Relaxed structures: In0.3125Ga0.6875As/In0.5Ga0.5As0.5P0.5 on In0.25Al0.75As(001)

Each layer is strained to the substrate's lattice, and an alloy is one quasirandom cell.

Bulk In0.5Ga0.5As0.5P0.5, strained in its (001) plane (8 As, 8 Ga, 8 In and 8 P atoms), relaxed in r2SCAN+rVV10:
32
Lattice="8.1614 0 0 0 8.1614 0 0 0 11.4924" pbc="T T T"
In 8.126 0.084 0.619
Ga 8.072 3.993 0.647
Ga 4.122 0.041 0.681
Ga 4.161 4.041 0.707
As 2.021 4.061 1.946
As 2.131 0.012 2.069
P 6.131 3.956 2.062
As 6.033 0.116 2.187
In 6.129 6.033 3.543
In 2.075 2.083 3.633
Ga 6.091 2.13 3.584
In 2.03 6.076 3.589
P 8.037 2.063 4.935
P 4.209 2.17 5.048
P 8.145 6.108 5.057
As 4.096 6.002 5.173
In 8.069 0.041 6.468
In 4.165 0.088 6.521
In 8.125 4.044 6.518
Ga 4.126 3.994 6.564
P 2.139 3.953 7.876
As 2.019 0.118 7.987
P 6.029 4.063 7.993
P 6.134 0.011 8.107
Ga 6.136 2.075 9.345
In 2.079 6.037 9.339
Ga 6.086 6.084 9.313
Ga 2.023 2.125 9.369
P 8.147 2.163 10.64
As 4.093 2.054 10.748
As 8.046 6.005 10.751
As 4.201 6.113 10.863

A superlattice of the two layers (36 As, 27 Ga, 21 In and 12 P atoms), relaxed in r2SCAN:
96
Lattice="8.1614 0 0 0 8.1614 0 0 0 34.6675" pbc="T T T"
In 0.003 0.013 0.728
In 4.082 0.048 0.772
Ga 4.08 4.042 0.83
In 0.015 4.079 0.761
As 2.12 4.049 2.325
As 6.051 4.158 2.252
As 6.137 8.082 2.319
As 2.031 0.031 2.377
Ga 2.056 6.112 3.71
Ga 6.111 6.105 3.708
Ga 2.048 2.05 3.777
In 6.123 2.057 3.769
As 4.097 6.121 5.113
As 8.15 6.107 5.096
As 0.094 2.046 5.247
As 3.995 2.038 5.248
Ga 4.082 4.118 6.547
Ga 0.002 4.119 6.552
Ga 0.001 8.117 6.556
Ga 4.083 8.122 6.55
As 6.12 4.084 7.948
As 2.044 4.183 7.893
As 2.054 8.057 7.912
As 6.108 8.159 7.968
In 2.059 2.05 9.375
Ga 6.105 2.054 9.372
Ga 2.057 6.107 9.355
Ga 6.108 6.11 9.36
As 0.017 6.121 10.691
As 8.066 2.03 10.816
As 4.067 6.047 10.763
As 4.176 2.126 10.892
In 0.013 4.121 12.341
Ga 4.083 4.132 12.296
In 4.071 8.121 12.347
In 0.019 8.111 12.357
As 2.163 4.094 13.84
As 6.01 4.205 13.774
As 6.121 8.033 13.91
As 2.05 8.153 13.995
Ga 2.09 2.09 15.291
In 6.082 2.076 15.256
Ga 2.08 6.073 15.334
Ga 6.082 6.076 15.324
As 0.088 2.15 16.674
As 8.144 6 16.662
As 4.003 2.046 16.808
As 4.099 6.106 16.781
In 8.156 0.001 18.136
Ga 4.077 0 18.163
Ga 4.116 4.072 18.189
Ga 8.117 4.061 18.157
P 6.123 3.988 19.508
As 2.027 4.096 19.488
As 6.018 0.1 19.637
As 2.135 8.15 19.606
Ga 6.087 2.138 21.024
In 6.113 6.039 21.025
In 2.069 2.086 21.122
In 2.039 6.08 21.14
P 8.022 2.063 22.399
P 4.216 2.172 22.514
P 8.123 6.107 22.546
As 4.112 6.002 22.686
In 8.059 0.046 23.939
In 4.166 0.098 23.997
Ga 4.132 3.981 24.047
In 8.117 4.038 23.991
P 2.134 3.95 25.344
As 2.014 0.121 25.452
P 6.03 4.057 25.469
P 6.132 0.012 25.577
Ga 2.018 2.126 26.835
Ga 6.138 2.07 26.808
In 2.077 6.039 26.804
Ga 6.085 6.085 26.776
P 8.141 2.158 28.098
As 4.097 2.054 28.198
As 8.041 6.003 28.216
As 4.203 6.112 28.324
Ga 4.128 0.049 29.623
In 8.119 0.086 29.57
Ga 4.172 4.033 29.65
Ga 8.058 3.983 29.592
As 2.02 4.044 30.856
As 2.134 0.033 30.992
P 6.13 3.949 31.028
As 6.029 0.133 31.143
In 6.129 6.046 32.48
In 2.026 6.072 32.454
In 2.076 2.095 32.564
Ga 6.086 2.13 32.574
P 8.065 2.062 33.897
P 0.015 6.115 33.944
P 4.175 2.175 34.026
As 4.058 6.001 34.056
